Relaxed structures from a DFT study of these cases:
- trichloro(cyclopentadienyl)hafnium adsorbed on a full inhibitor layer of (dimethylamino)trimethylsilane (bound by SiMe3(NMe2) → SiC5H14N* + ½ H2; 1.9 per nm²) on bare Ru(0001)
- the reaction HfCpCl3 → Hf(C5H5)Cl2* + Cl* (HfCpCl3 = trichloro(cyclopentadienyl)hafnium) at a full inhibitor layer of (dimethylamino)trimethylsilane (bound by SiMe3(NMe2) → SiC5H14N* + ½ H2; 1.9 per nm²) on bare Ru(0001)
- the reaction HfCpCl3 → C5H4Cl3Hf* + H* (by C-H scission; HfCpCl3 = trichloro(cyclopentadienyl)hafnium) at a full inhibitor layer of (dimethylamino)trimethylsilane (bound by SiMe3(NMe2) → SiC5H14N* + ½ H2; 1.9 per nm²) on bare Ru(0001)
- the reaction [C5H14NSi]* + HfCpCl3 → Cl* + [C5H14NSi]Hf(C5H5)Cl2* (HfCpCl3 = trichloro(cyclopentadienyl)hafnium) at a full inhibitor layer of (dimethylamino)trimethylsilane (bound by SiMe3(NMe2) → SiC5H14N* + ½ H2; 1.9 per nm²) on bare Ru(0001)
- trichloro(cyclopentadienyl)hafnium adsorbed on a full inhibitor layer of (dimethylamino)trimethylsilane (bound by SiMe3(NMe2) → SiC5H14N* + ½ H2; 1.9 per nm²), less one molecule per cell, on bare Ru(0001)
- the reaction HfCpCl3 → Hf(C5H5)Cl2* + Cl* (HfCpCl3 = trichloro(cyclopentadienyl)hafnium) at a full inhibitor layer of (dimethylamino)trimethylsilane (bound by SiMe3(NMe2) → SiC5H14N* + ½ H2; 1.9 per nm²), less one molecule per cell, on bare Ru(0001)

They can include metastable forms and reference structures, such as a clean host or a free molecule. Learned potentials proposed many of the starting structures, and made any amorphous part.

A slab (C20Cl3H47HfN3Ru100Si3), relaxed in r2SCAN+rVV10 with the first 50 atoms held:
177
Lattice="13.485 0 0 -6.7425 11.6784 0 0 0 30" pbc="T T F"
Ru 0 1.557 6
Ru 2.697 1.557 6
Ru 5.394 1.557 6
Ru 8.091 1.557 6
Ru 10.788 1.557 6
Ru -1.349 3.893 6
Ru 1.348 3.893 6
Ru 4.045 3.893 6
Ru 6.742 3.893 6
Ru 9.439 3.893 6
Ru -2.697 6.229 6
Ru 0 6.229 6
Ru 2.697 6.229 6
Ru 5.394 6.229 6
Ru 8.091 6.229 6
Ru -4.046 8.564 6
Ru -1.349 8.564 6
Ru 1.348 8.564 6
Ru 4.045 8.564 6
Ru 6.742 8.564 6
Ru -5.394 10.9 6
Ru -2.697 10.9 6
Ru 0 10.9 6
Ru 2.697 10.9 6
Ru 5.394 10.9 6
Ru 1.348 0.779 8.126
Ru 4.045 0.779 8.126
Ru 6.742 0.779 8.126
Ru 9.439 0.779 8.126
Ru 12.136 0.779 8.126
Ru 0 3.114 8.126
Ru 2.697 3.114 8.126
Ru 5.394 3.114 8.126
Ru 8.091 3.114 8.126
Ru 10.788 3.114 8.126
Ru -1.349 5.45 8.126
Ru 1.348 5.45 8.126
Ru 4.045 5.45 8.126
Ru 6.742 5.45 8.126
Ru 9.439 5.45 8.126
Ru -2.697 7.786 8.126
Ru 0 7.786 8.126
Ru 2.697 7.786 8.126
Ru 5.394 7.786 8.126
Ru 8.091 7.786 8.126
Ru -4.046 10.121 8.126
Ru -1.349 10.121 8.126
Ru 1.348 10.121 8.126
Ru 4.045 10.121 8.126
Ru 6.742 10.121 8.126
Ru 0.004 1.568 10.249
Ru 2.695 1.564 10.249
Ru 10.785 1.553 10.249
Ru 4.05 3.902 10.249
Ru 9.443 3.892 10.249
Ru 0.004 6.22 10.249
Ru 8.079 6.227 10.248
Ru -1.342 8.56 10.249
Ru 4.036 8.565 10.247
Ru 6.736 8.561 10.249
Ru 5.397 1.564 10.253
Ru 8.089 1.561 10.25
Ru -1.335 3.891 10.256
Ru 1.343 3.888 10.262
Ru 6.738 3.904 10.255
Ru -2.693 6.223 10.253
Ru 2.696 6.228 10.259
Ru 5.4 6.225 10.263
Ru -4.058 8.556 10.252
Ru 1.347 8.572 10.263
Ru -5.395 10.914 10.252
Ru -2.684 10.893 10.253
Ru 0.009 10.89 10.25
Ru 2.689 10.89 10.256
Ru 5.386 10.9 10.253
Ru 1.341 0.744 12.333
Ru 4.06 0.796 12.281
Ru 6.737 0.82 12.275
Ru 9.462 0.795 12.288
Ru 12.104 0.752 12.274
Ru 2.729 3.13 12.311
Ru 5.397 3.095 12.289
Ru 8.099 3.087 12.289
Ru 10.764 3.123 12.287
Ru 9.48 5.432 12.274
Ru -1.364 5.457 12.289
Ru 1.372 5.469 12.294
Ru 4.016 5.461 12.294
Ru -2.687 7.766 12.284
Ru 0.004 7.75 12.312
Ru 2.704 7.756 12.292
Ru 5.366 7.801 12.311
Ru 8.127 7.793 12.331
Ru -4.046 10.121 12.277
Ru -1.372 10.145 12.334
Ru 4.063 10.129 12.289
Ru 6.722 10.124 12.283
Ru -0.015 3.1 12.396
Ru 6.764 5.441 12.396
Ru 1.348 10.142 12.399
C 1.238 0.276 14.425
C 8.591 7.919 14.42
C -1.704 10.476 14.427
H 2.968 3.517 14.502
H 0.21 7.355 14.526
H 4.926 7.81 14.501
H 9.194 0.409 14.664
N -0.125 2.979 14.689
H 11.241 3.051 14.669
H 7.895 3.516 14.661
N 6.916 5.397 14.684
H -3.919 7.484 14.69
N 1.317 10.296 14.694
H -6.364 11.323 14.701
H -1.817 11.539 14.695
H 7.438 0.65 14.81
H 11.922 1.414 14.803
H 8.985 4.912 14.807
H -4.892 8.962 14.776
H -2.608 9.956 14.783
H -4.597 11.437 14.775
H 5.548 3.805 14.884
H 0.929 4.807 14.902
H -0.838 4.953 14.891
H 4.805 5.414 14.898
H 2.366 8.464 14.899
H 3.382 9.915 14.891
C 8.274 0.014 15.124
C 12.05 2.456 15.122
C 8.014 4.511 15.119
C 0.002 4.34 15.241
C 5.667 4.836 15.239
C 2.432 9.498 15.244
Si 1.185 1.883 15.326
H 3.634 2.094 15.313
C 2.805 2.807 15.336
Si 7.226 7.074 15.33
C 5.622 8.024 15.335
H 5.831 9.098 15.308
Si -0.288 9.725 15.334
H -1.34 7.503 15.362
C -0.306 7.86 15.365
H 8.387 0.077 16.215
H 11.944 2.513 16.214
H 2.897 3.409 16.246
H 8.007 4.385 16.21
H 5.053 7.809 16.246
H -0.013 4.322 16.342
H 5.688 4.825 16.339
H 0.189 7.492 16.269
H 2.434 9.514 16.345
Cl 2.661 6.238 16.669
C 7.699 6.87 17.145
C 0.784 1.595 17.151
C -0.342 10.24 17.153
H -0.072 0.934 17.306
H 8.701 6.456 17.274
H -0.504 11.311 17.286
H 1.653 1.117 17.614
H 7.694 7.862 17.606
H -1.184 9.724 17.625
H 0.599 2.527 17.697
H 6.996 6.252 17.713
H 0.564 9.965 17.703
H 0.084 5.536 18.329
Hf 3.099 6.155 18.95
Cl 4.562 4.344 19.172
C 0.659 5.759 19.215
H 0.578 7.984 19.299
Cl 4.408 8.056 19.319
C 0.923 7.053 19.725
H 1.344 3.75 19.895
C 1.32 4.82 20.04
C 1.733 6.912 20.879
C 1.985 5.534 21.07
H 2.121 7.719 21.481
H 2.599 5.099 21.844

A slab (C20Cl3H47HfN3Ru100Si3), relaxed in r2SCAN+rVV10 with the first 50 atoms held:
177
Lattice="13.485 0 0 -6.7425 11.6784 0 0 0 30" pbc="T T F"
Ru 0 1.557 6
Ru 2.697 1.557 6
Ru 5.394 1.557 6
Ru 8.091 1.557 6
Ru 10.788 1.557 6
Ru -1.349 3.893 6
Ru 1.348 3.893 6
Ru 4.045 3.893 6
Ru 6.742 3.893 6
Ru 9.439 3.893 6
Ru -2.697 6.229 6
Ru 0 6.229 6
Ru 2.697 6.229 6
Ru 5.394 6.229 6
Ru 8.091 6.229 6
Ru -4.046 8.564 6
Ru -1.349 8.564 6
Ru 1.348 8.564 6
Ru 4.045 8.564 6
Ru 6.742 8.564 6
Ru -5.394 10.9 6
Ru -2.697 10.9 6
Ru 0 10.9 6
Ru 2.697 10.9 6
Ru 5.394 10.9 6
Ru 1.348 0.779 8.126
Ru 4.045 0.779 8.126
Ru 6.742 0.779 8.126
Ru 9.439 0.779 8.126
Ru 12.136 0.779 8.126
Ru 0 3.114 8.126
Ru 2.697 3.114 8.126
Ru 5.394 3.114 8.126
Ru 8.091 3.114 8.126
Ru 10.788 3.114 8.126
Ru -1.349 5.45 8.126
Ru 1.348 5.45 8.126
Ru 4.045 5.45 8.126
Ru 6.742 5.45 8.126
Ru 9.439 5.45 8.126
Ru -2.697 7.786 8.126
Ru 0 7.786 8.126
Ru 2.697 7.786 8.126
Ru 5.394 7.786 8.126
Ru 8.091 7.786 8.126
Ru -4.046 10.121 8.126
Ru -1.349 10.121 8.126
Ru 1.348 10.121 8.126
Ru 4.045 10.121 8.126
Ru 6.742 10.121 8.126
Ru 2.694 1.566 10.24
Ru 5.399 1.571 10.246
Ru 8.095 1.559 10.25
Ru 9.439 3.888 10.249
Ru -2.686 6.219 10.246
Ru -1.338 8.561 10.239
Ru 4.044 8.568 10.249
Ru 6.735 8.558 10.24
Ru 5.382 10.895 10.246
Ru 0.008 1.567 10.25
Ru 10.783 1.56 10.251
Ru -1.339 3.888 10.254
Ru 1.348 3.885 10.26
Ru 4.047 3.892 10.25
Ru 6.742 3.904 10.256
Ru -0.001 6.227 10.25
Ru 2.697 6.226 10.258
Ru 5.402 6.232 10.259
Ru 8.08 6.23 10.25
Ru -4.057 8.573 10.253
Ru 1.342 8.568 10.26
Ru -5.38 10.907 10.253
Ru -2.697 10.884 10.253
Ru 0.006 10.887 10.252
Ru 2.688 10.894 10.254
Ru 12.127 0.748 12.295
Ru 1.305 0.756 12.339
Ru 4.038 0.774 12.298
Ru 6.723 0.801 12.299
Ru 9.447 0.808 12.293
Ru 2.723 3.12 12.294
Ru 5.365 3.131 12.289
Ru 8.111 3.092 12.293
Ru 10.759 3.108 12.292
Ru 4.027 5.441 12.294
Ru -1.316 5.463 12.288
Ru 1.356 5.472 12.294
Ru 9.472 5.454 12.296
Ru -2.695 7.796 12.3
Ru -0.005 7.759 12.294
Ru 2.715 7.767 12.292
Ru 5.372 7.807 12.291
Ru 8.139 7.758 12.338
Ru -4.044 10.121 12.303
Ru 4.047 10.089 12.287
Ru 6.755 10.112 12.301
Ru -1.347 10.172 12.34
Ru 0.009 3.144 12.407
Ru 6.71 5.448 12.405
Ru 1.377 10.091 12.41
C 0.031 0.229 14.03
C 9.231 6.915 14.031
C -1.15 11.525 14.036
H 12.379 0.466 14.15
H 6.367 0.712 14.157
H 9.587 5.81 14.155
H 4.676 0.306 14.468
H -3.394 7.477 14.459
H 6.834 10.883 14.46
N 6.716 5.52 14.75
N 1.336 10.079 14.747
N 0.038 3.102 14.752
H 8.725 0.424 14.875
H 11.449 2.646 14.883
H 6.399 3.439 14.862
H 8.102 3.913 14.902
H 1.939 4.03 14.929
H -1.642 4.371 14.851
H 4.677 5.013 14.913
H 0.561 5.138 14.939
H 4.991 6.753 14.904
H 1.189 7.966 14.94
H 2.838 8.609 14.949
H 3.277 10.896 14.852
H 3.057 1.972 14.997
H -1.162 8.038 14.962
H 6.248 8.708 14.975
C -1.326 3.398 15.245
C 2.275 11.112 15.241
Si 0.611 1.463 15.296
C 0.917 4.161 15.29
C 7.101 4.184 15.255
C 5.362 5.795 15.271
Si 7.87 6.82 15.297
C 1.812 8.787 15.296
Si -0.369 10.397 15.299
C 2.426 1.462 15.729
C 6.979 8.399 15.726
C -1.264 8.818 15.72
H 2.747 0.415 15.756
H -2.331 9.06 15.797
H 7.736 9.19 15.788
H -1.356 3.434 16.342
H 2.315 11.122 16.338
H 7.079 4.149 16.354
H 0.899 4.169 16.39
H 5.357 5.805 16.371
H 1.813 8.801 16.395
H 2.594 1.888 16.723
H 6.487 8.318 16.7
H -0.93 8.431 16.687
H 6.876 0.672 16.808
H 12.148 0.896 16.787
H 9.273 5.368 16.809
C -0.263 1.051 16.913
C 8.646 6.255 16.918
C -0.288 11.349 16.921
H 3.507 4.271 17.038
H 0.159 0.118 17.299
H 9.284 7.065 17.286
H -1.309 11.463 17.297
H -0.123 1.813 17.686
H 7.902 6.056 17.696
H 0.283 10.82 17.691
C 3.517 4.257 18.119
Cl 0.647 6.483 18.241
Cl 4.069 7.856 18.253
H 1.495 3.471 18.625
H 5.531 5.071 18.614
C 2.456 3.832 18.956
C 4.584 4.677 18.95
Hf 2.714 6.273 19.311
C 2.859 4.006 20.3
C 4.177 4.529 20.295
H 2.261 3.805 21.176
H 4.753 4.794 21.169
Cl 2.363 7.138 21.45

A slab (C15H42N3Ru100Si3), relaxed in r2SCAN+rVV10 with the first 50 atoms held:
163
Lattice="13.485 0 0 -6.7425 11.6784 0 0 0 25" pbc="T T F"
Ru 0 1.557 6
Ru 2.697 1.557 6
Ru 5.394 1.557 6
Ru 8.091 1.557 6
Ru 10.788 1.557 6
Ru -1.349 3.893 6
Ru 1.348 3.893 6
Ru 4.045 3.893 6
Ru 6.742 3.893 6
Ru 9.439 3.893 6
Ru -2.697 6.229 6
Ru 0 6.229 6
Ru 2.697 6.229 6
Ru 5.394 6.229 6
Ru 8.091 6.229 6
Ru -4.046 8.564 6
Ru -1.349 8.564 6
Ru 1.348 8.564 6
Ru 4.045 8.564 6
Ru 6.742 8.564 6
Ru -5.394 10.9 6
Ru -2.697 10.9 6
Ru 0 10.9 6
Ru 2.697 10.9 6
Ru 5.394 10.9 6
Ru 1.348 0.779 8.126
Ru 4.045 0.779 8.126
Ru 6.742 0.779 8.126
Ru 9.439 0.779 8.126
Ru 12.136 0.779 8.126
Ru 0 3.114 8.126
Ru 2.697 3.114 8.126
Ru 5.394 3.114 8.126
Ru 8.091 3.114 8.126
Ru 10.788 3.114 8.126
Ru -1.349 5.45 8.126
Ru 1.348 5.45 8.126
Ru 4.045 5.45 8.126
Ru 6.742 5.45 8.126
Ru 9.439 5.45 8.126
Ru -2.697 7.786 8.126
Ru 0 7.786 8.126
Ru 2.697 7.786 8.126
Ru 5.394 7.786 8.126
Ru 8.091 7.786 8.126
Ru -4.046 10.121 8.126
Ru -1.349 10.121 8.126
Ru 1.348 10.121 8.126
Ru 4.045 10.121 8.126
Ru 6.742 10.121 8.126
Ru 2.694 1.565 10.24
Ru 5.397 1.569 10.246
Ru 8.095 1.559 10.25
Ru 4.046 3.892 10.25
Ru 9.44 3.888 10.249
Ru -2.687 6.221 10.245
Ru -0.001 6.228 10.25
Ru -1.339 8.561 10.239
Ru 4.044 8.567 10.249
Ru 6.735 8.559 10.24
Ru 5.384 10.895 10.245
Ru 0.008 1.568 10.251
Ru 10.783 1.56 10.251
Ru -1.338 3.887 10.255
Ru 1.348 3.885 10.261
Ru 6.743 3.904 10.256
Ru 2.697 6.227 10.256
Ru 5.402 6.231 10.261
Ru 8.078 6.23 10.251
Ru -4.058 8.569 10.252
Ru 1.342 8.569 10.261
Ru -5.383 10.908 10.252
Ru -2.696 10.886 10.253
Ru 0.006 10.887 10.251
Ru 2.687 10.895 10.254
Ru 12.129 0.749 12.295
Ru 1.306 0.756 12.338
Ru 4.038 0.769 12.299
Ru 6.724 0.8 12.298
Ru 9.447 0.806 12.293
Ru 2.721 3.119 12.295
Ru 5.362 3.131 12.287
Ru 8.113 3.093 12.293
Ru 10.76 3.107 12.292
Ru 4.027 5.442 12.295
Ru -1.315 5.466 12.287
Ru 1.355 5.472 12.294
Ru 9.47 5.454 12.296
Ru -2.696 7.797 12.299
Ru -0.005 7.761 12.294
Ru 2.715 7.768 12.292
Ru 5.373 7.805 12.293
Ru 8.137 7.758 12.338
Ru -4.046 10.12 12.3
Ru 4.048 10.088 12.286
Ru 6.757 10.113 12.3
Ru -1.346 10.169 12.339
Ru 0.01 3.149 12.411
Ru 6.707 5.443 12.411
Ru 1.379 10.093 12.411
C 0.039 0.238 14.035
C 9.222 6.915 14.033
C -1.156 11.519 14.038
H 12.386 0.467 14.154
H 6.355 0.71 14.158
H 9.589 5.814 14.153
H 4.669 0.293 14.472
H -3.41 7.484 14.466
H 6.849 10.895 14.469
N 1.346 10.094 14.75
N 0.025 3.116 14.751
H 6.468 3.39 14.842
H -1.671 4.365 14.84
N 6.725 5.481 14.751
H 3.272 10.947 14.841
H 8.697 0.452 14.881
H 11.439 2.635 14.872
H 8.159 3.914 14.88
H 4.7 4.921 14.943
H 0.529 5.156 14.935
H 4.972 6.668 14.944
H 1.227 7.98 14.943
H 2.866 8.643 14.933
H 3.053 1.991 14.972
H 1.918 4.062 14.953
H -1.139 8.026 14.953
H 6.218 8.671 14.982
C -1.346 3.396 15.235
C 7.151 4.15 15.238
C 2.269 11.144 15.238
Si 0.612 1.482 15.297
C 0.891 4.186 15.297
C 5.368 5.716 15.296
Si 7.86 6.795 15.298
C 1.843 8.809 15.292
Si -0.364 10.394 15.295
C 2.426 1.513 15.729
C 6.944 8.359 15.737
C -1.232 8.799 15.721
H 2.756 0.471 15.813
H -2.299 9.028 15.825
H 7.69 9.157 15.821
H -1.38 3.429 16.332
H 7.135 4.104 16.336
H 2.317 11.151 16.335
H 0.864 4.189 16.398
H 5.379 5.705 16.397
H 1.855 8.824 16.393
H 2.585 1.998 16.697
H 6.445 8.258 16.705
H -0.875 8.405 16.678
H 6.873 0.67 16.8
H 12.15 0.941 16.796
H 9.292 5.357 16.783
C -0.257 1.071 16.916
C 8.652 6.233 16.911
C -0.291 11.348 16.917
H 0.147 0.124 17.286
H 9.283 7.048 17.28
H -1.314 11.466 17.288
H -0.088 1.822 17.693
H 7.92 6.01 17.692
H 0.277 10.827 17.693

A slab (C20Cl3H47HfN3Ru100Si3), relaxed in r2SCAN+rVV10 with the first 50 atoms held:
177
Lattice="13.485 0 0 -6.7425 11.6784 0 0 0 30" pbc="T T F"
Ru 0 1.557 6
Ru 2.697 1.557 6
Ru 5.394 1.557 6
Ru 8.091 1.557 6
Ru 10.788 1.557 6
Ru -1.349 3.893 6
Ru 1.348 3.893 6
Ru 4.045 3.893 6
Ru 6.742 3.893 6
Ru 9.439 3.893 6
Ru -2.697 6.229 6
Ru 0 6.229 6
Ru 2.697 6.229 6
Ru 5.394 6.229 6
Ru 8.091 6.229 6
Ru -4.046 8.564 6
Ru -1.349 8.564 6
Ru 1.348 8.564 6
Ru 4.045 8.564 6
Ru 6.742 8.564 6
Ru -5.394 10.9 6
Ru -2.697 10.9 6
Ru 0 10.9 6
Ru 2.697 10.9 6
Ru 5.394 10.9 6
Ru 1.348 0.779 8.126
Ru 4.045 0.779 8.126
Ru 6.742 0.779 8.126
Ru 9.439 0.779 8.126
Ru 12.136 0.779 8.126
Ru 0 3.114 8.126
Ru 2.697 3.114 8.126
Ru 5.394 3.114 8.126
Ru 8.091 3.114 8.126
Ru 10.788 3.114 8.126
Ru -1.349 5.45 8.126
Ru 1.348 5.45 8.126
Ru 4.045 5.45 8.126
Ru 6.742 5.45 8.126
Ru 9.439 5.45 8.126
Ru -2.697 7.786 8.126
Ru 0 7.786 8.126
Ru 2.697 7.786 8.126
Ru 5.394 7.786 8.126
Ru 8.091 7.786 8.126
Ru -4.046 10.121 8.126
Ru -1.349 10.121 8.126
Ru 1.348 10.121 8.126
Ru 4.045 10.121 8.126
Ru 6.742 10.121 8.126
Ru 2.69 1.549 10.244
Ru 5.397 1.56 10.219
Ru 8.1 1.56 10.249
Ru 10.788 1.553 10.24
Ru 1.359 3.899 10.216
Ru 4.056 3.896 10.241
Ru 5.393 6.221 10.245
Ru -4.041 8.56 10.217
Ru 1.346 8.557 10.228
Ru 6.741 8.567 10.23
Ru 0.013 1.568 10.253
Ru -1.341 3.91 10.25
Ru 6.735 3.896 10.254
Ru 9.434 3.893 10.25
Ru -2.684 6.223 10.276
Ru -0.005 6.22 10.27
Ru 2.698 6.235 10.257
Ru 8.069 6.213 10.263
Ru -1.348 8.564 10.266
Ru 4.034 8.573 10.265
Ru -5.389 10.914 10.251
Ru -2.7 10.9 10.29
Ru 0.003 10.883 10.269
Ru 2.708 10.882 10.26
Ru 5.387 10.892 10.266
Ru 1.375 0.765 12.323
Ru 6.745 0.792 12.262
Ru 9.425 0.763 12.304
Ru 12.185 0.785 12.28
Ru -0.019 3.099 12.316
Ru 2.66 3.132 12.268
Ru 5.389 3.127 12.299
Ru 8.107 3.12 12.287
Ru 10.803 3.096 12.298
Ru 9.425 5.439 12.276
Ru 1.383 5.453 12.29
Ru 4.024 5.459 12.295
Ru -2.707 7.792 12.293
Ru 0.029 7.784 12.291
Ru 2.675 7.766 12.292
Ru 5.38 7.78 12.273
Ru 8.088 7.781 12.273
Ru 6.743 10.138 12.27
Ru 1.388 10.155 12.338
Ru 4.026 0.858 12.369
Ru -1.344 5.471 12.403
Ru 6.742 5.46 12.383
Ru -4.115 10.112 12.383
Ru -1.301 10.094 12.381
Ru 4.097 10.084 12.419
C -1.184 2.615 14.038
C 1.685 11.347 14.108
H 9.197 0.527 14.205
H 11.172 2.796 14.189
H 12.443 1.607 14.448
C 7.176 5.912 14.437
Cl -3.984 8.676 14.388
H 7.517 0.107 14.539
Cl 5.091 1.632 14.462
H 8.241 5.732 14.644
H 7.056 6.999 14.586
H 8.226 3.411 14.65
N -1.425 5.397 14.737
Hf -3.277 11.262 14.679
H 1.623 5.05 14.771
H 4.397 7.949 14.766
N 4.19 10.057 14.777
H 5.923 11.245 14.802
H 10.137 4.518 14.858
H 4.135 4.582 14.942
H -3.315 6.29 14.88
H 0.217 6.703 14.882
H 2.008 7.784 14.883
H 5.912 8.861 14.885
Cl -1.148 10.068 14.942
H -1.362 7.477 15.044
H 11.163 0.433 15.196
H 1.841 3.371 15.171
Si -0.564 3.897 15.241
C -2.813 5.39 15.232
C 4.867 8.827 15.216
C -0.778 6.593 15.301
Si 2.48 10.2 15.348
C 4.965 11.179 15.33
H 0.847 1.183 15.371
C 1.253 4.255 15.428
H 7.884 1.906 15.521
C 8.031 2.984 15.648
C 1.879 8.484 15.715
C 4.452 5.139 15.832
H 3.996 6.13 15.783
C 1.58 0.641 15.95
Si 6.315 5.194 15.925
H 7.537 10.229 15.945
H 0.821 8.521 15.97
H 8.952 3.119 16.247
N 6.867 3.578 16.238
H -2.847 5.386 16.33
H 4.852 8.729 16.312
C -5.193 10.934 16.252
H 3.094 2.202 16.439
H -0.706 6.532 16.399
H 5.154 11.039 16.403
C 2.761 1.179 16.512
H 1.48 4.54 16.461
H 2.42 8.099 16.585
H 4.027 4.636 16.706
H 9.493 0.431 16.984
H 11.291 3.06 16.968
C -1.153 3.39 16.955
C -4.032 10.623 16.999
C 2.439 11.064 17.021
C 3.462 0.129 17.153
H 6.262 1.821 17.213
H -0.535 2.551 17.292
H 6.425 7.307 17.282
C 6.45 2.882 17.434
C 6.788 6.282 17.395
H -3.755 9.642 17.355
H 1.402 11.046 17.372
H 7.877 6.33 17.496
H 4.414 0.219 17.654
H -1.037 4.188 17.694
H 5.527 3.307 17.834
H 3.043 10.552 17.776
H 7.209 2.92 18.232
H 6.386 5.893 18.335

A slab (C20Cl3H47HfN3Ru100Si3), relaxed in r2SCAN+rVV10 with the first 50 atoms held:
177
Lattice="13.485 0 0 -6.7425 11.6784 0 0 0 30" pbc="T T F"
Ru 0 1.557 6
Ru 2.697 1.557 6
Ru 5.394 1.557 6
Ru 8.091 1.557 6
Ru 10.788 1.557 6
Ru -1.349 3.893 6
Ru 1.348 3.893 6
Ru 4.045 3.893 6
Ru 6.742 3.893 6
Ru 9.439 3.893 6
Ru -2.697 6.229 6
Ru 0 6.229 6
Ru 2.697 6.229 6
Ru 5.394 6.229 6
Ru 8.091 6.229 6
Ru -4.046 8.564 6
Ru -1.349 8.564 6
Ru 1.348 8.564 6
Ru 4.045 8.564 6
Ru 6.742 8.564 6
Ru -5.394 10.9 6
Ru -2.697 10.9 6
Ru 0 10.9 6
Ru 2.697 10.9 6
Ru 5.394 10.9 6
Ru 1.348 0.779 8.126
Ru 4.045 0.779 8.126
Ru 6.742 0.779 8.126
Ru 9.439 0.779 8.126
Ru 12.136 0.779 8.126
Ru 0 3.114 8.126
Ru 2.697 3.114 8.126
Ru 5.394 3.114 8.126
Ru 8.091 3.114 8.126
Ru 10.788 3.114 8.126
Ru -1.349 5.45 8.126
Ru 1.348 5.45 8.126
Ru 4.045 5.45 8.126
Ru 6.742 5.45 8.126
Ru 9.439 5.45 8.126
Ru -2.697 7.786 8.126
Ru 0 7.786 8.126
Ru 2.697 7.786 8.126
Ru 5.394 7.786 8.126
Ru 8.091 7.786 8.126
Ru -4.046 10.121 8.126
Ru -1.349 10.121 8.126
Ru 1.348 10.121 8.126
Ru 4.045 10.121 8.126
Ru 6.742 10.121 8.126
Ru 2.686 1.549 10.242
Ru 0.016 1.565 10.25
Ru 5.402 1.558 10.229
Ru 8.098 1.563 10.247
Ru 10.791 1.554 10.235
Ru -1.341 3.909 10.249
Ru 1.358 3.9 10.222
Ru 4.057 3.895 10.242
Ru 9.431 3.892 10.249
Ru 5.394 6.22 10.249
Ru -4.04 8.561 10.212
Ru 1.347 8.554 10.226
Ru 6.739 8.567 10.233
Ru 6.735 3.897 10.257
Ru -2.682 6.223 10.271
Ru -0.005 6.221 10.27
Ru 2.698 6.234 10.258
Ru 8.069 6.213 10.263
Ru -1.347 8.565 10.266
Ru 4.037 8.574 10.267
Ru -5.388 10.914 10.255
Ru -2.701 10.905 10.291
Ru 0 10.882 10.261
Ru 2.709 10.883 10.255
Ru 5.386 10.893 10.268
Ru 1.374 0.759 12.339
Ru 6.776 0.771 12.269
Ru 9.423 0.773 12.294
Ru 12.191 0.785 12.284
Ru -0.022 3.1 12.319
Ru 2.655 3.136 12.268
Ru 5.402 3.124 12.294
Ru 8.093 3.127 12.293
Ru 10.801 3.095 12.29
Ru 9.43 5.43 12.272
Ru 1.377 5.459 12.29
Ru 4.019 5.459 12.299
Ru -2.697 7.791 12.288
Ru 0.026 7.784 12.292
Ru 2.676 7.766 12.29
Ru 5.379 7.784 12.277
Ru 8.091 7.788 12.272
Ru 1.376 10.147 12.325
Ru 6.736 10.144 12.278
Ru 4.037 0.867 12.354
Ru -1.348 5.466 12.407
Ru 6.738 5.469 12.391
Ru -4.106 10.119 12.391
Ru -1.318 10.109 12.375
Ru 4.077 10.09 12.42
C -1.203 2.593 14.026
C 1.565 11.435 14.038
H 9.091 0.602 14.178
H 11.15 2.763 14.173
Cl -4.019 8.578 14.295
H 12.428 1.574 14.417
H 7.387 0.21 14.456
C 7.077 5.962 14.46
Cl 4.691 1.806 14.576
H 8.079 3.492 14.634
H 6.916 7.047 14.579
N -1.461 5.366 14.745
H 8.145 5.831 14.684
Hf -3.429 11.375 14.694
H 10.103 4.468 14.849
H 1.6 4.972 14.811
H -3.363 6.24 14.838
H 4.163 7.973 14.813
N 4.044 10.09 14.779
H 5.814 11.215 14.833
H 4.034 4.82 14.886
H 0.192 6.646 14.945
H 1.842 7.866 14.9
H 5.71 8.823 14.919
Cl -1.295 10.167 14.939
H -1.378 7.451 15.037
H 11.083 0.461 15.187
C -2.858 5.352 15.215
C 4.664 8.839 15.247
H 1.789 3.299 15.252
Si -0.607 3.86 15.253
C -0.82 6.557 15.325
Si 2.322 10.281 15.311
C 4.846 11.188 15.342
H 7.626 1.955 15.401
C 1.208 4.197 15.477
H 0.619 1.062 15.554
C 7.877 3.003 15.601
C 1.684 8.586 15.708
H 7.446 10.058 15.821
C 4.359 5.207 15.861
H 0.617 8.637 15.919
Si 6.224 5.257 15.955
H 3.893 6.184 16.007
C 1.382 0.496 16.065
H 8.823 3.007 16.176
C -5.321 10.763 16.21
N 6.798 3.655 16.281
H -2.912 5.37 16.313
H 4.644 8.767 16.345
H -0.793 6.504 16.425
H 5.009 11.05 16.419
H 1.414 4.501 16.509
H 3.949 4.536 16.622
H 2.188 8.223 16.61
C 2.523 1.028 16.709
H 2.796 2.07 16.762
H 9.353 0.546 16.903
H 11.204 3.024 16.938
C -4.151 10.433 16.931
C -1.239 3.351 16.951
C 2.27 11.189 16.959
H 6.022 1.924 17.195
H -3.82 9.434 17.174
C -3.463 11.63 17.227
H -0.633 2.511 17.309
H 6.319 7.382 17.291
H 1.225 11.209 17.286
C 6.688 6.36 17.416
C 6.375 2.933 17.458
H 7.776 6.412 17.521
H 4.224 0.032 17.746
H -1.142 4.151 17.691
H 2.843 10.678 17.737
H 5.558 3.452 17.963
H 7.193 2.816 18.186
H 6.284 5.98 18.359
